Relaxed structures: In0.375Ga0.625As0.875Sb0.125/In0.625Al0.1875Ga0.1875As on InP(001)

Each layer is strained to the substrate's lattice, and an alloy is one quasirandom cell.

A superlattice of the two layers (Al5As46Ga19In24Sb2), relaxed in r2SCAN:
96
Lattice="8.3226 0 0 0 8.3226 0 0 0 35.4688" pbc="T T T"
In 0.003 4.171 0.807
Ga 4.17 4.17 0.831
In 0 8.306 0.813
In 4.162 8.308 0.861
As 2.185 4.174 2.308
As 6.148 4.152 2.289
As 6.255 0.012 2.407
As 2.071 8.319 2.433
Ga 2.118 2.121 3.75
Ga 6.219 2.116 3.71
Ga 2.117 6.21 3.734
Ga 6.22 6.211 3.669
As 8.296 6.143 5.001
As 8.298 2.187 5.059
As 4.204 6.238 5.101
As 4.201 2.081 5.16
Ga 4.249 4.192 6.504
Ga 8.227 4.198 6.484
Ga 4.25 8.286 6.514
In 8.244 8.298 6.509
As 6.242 4.246 7.95
Sb 2.069 4.23 7.962
Sb 2.184 8.246 8.094
As 6.142 8.228 8.068
In 6.205 2.114 9.505
Ga 6.207 6.197 9.492
In 2.109 2.126 9.719
Ga 2.105 6.188 9.666
As 8.282 6.231 10.915
As 4.195 6.12 11.015
As 8.26 2.076 11.115
As 4.221 2.2 11.212
Ga 4.19 4.209 12.604
In 8.297 4.208 12.6
In 4.183 8.274 12.552
In 8.295 8.262 12.596
As 2.185 4.185 14.057
As 6.138 4.196 14.104
As 2.102 8.309 14.132
As 6.215 8.299 14.177
Ga 2.133 2.103 15.459
Ga 6.19 2.103 15.46
Ga 2.133 6.23 15.471
Ga 6.189 6.23 15.514
As 8.313 2.106 16.741
As 0.009 6.22 16.75
As 4.175 2.085 16.927
As 4.149 6.245 16.934
Ga 4.168 4.172 18.309
In 8.304 4.167 18.345
Al 4.168 8.319 18.31
In 8.304 8.32 18.3
As 2.185 0.024 19.732
As 2.193 4.145 19.752
As 6.118 4.255 19.815
As 6.125 8.23 19.799
In 6.172 2.079 21.288
In 2.154 6.25 21.288
Al 6.167 6.246 21.276
In 2.173 2.08 21.35
As 8.219 6.243 22.631
As 8.309 2.081 22.774
As 4.265 6.253 22.867
As 4.205 2.081 23.013
Ga 4.2 4.208 24.299
In 8.284 4.208 24.28
Al 4.194 8.287 24.301
In 8.279 8.279 24.284
As 2.184 4.177 25.694
As 2.184 8.311 25.688
As 6.137 4.26 25.812
As 6.126 8.222 25.807
In 2.17 2.079 27.278
In 6.176 2.077 27.276
In 2.151 6.247 27.279
Ga 6.165 6.244 27.276
As 8.219 6.253 28.62
As 0 2.068 28.739
As 4.26 6.252 28.859
As 4.19 2.078 28.978
In 8.278 4.201 30.229
Ga 4.207 4.202 30.274
Al 4.203 8.291 30.293
In 8.274 8.28 30.276
As 2.169 4.192 31.635
As 2.184 8.294 31.673
As 6.154 4.261 31.784
As 6.128 8.216 31.823
In 2.145 2.099 33.201
In 6.194 2.094 33.27
In 2.134 6.225 33.265
Al 6.19 6.221 33.283
As 0.03 2.076 34.726
As 8.232 6.239 34.664
As 4.253 6.149 34.82
As 4.144 2.17 34.884
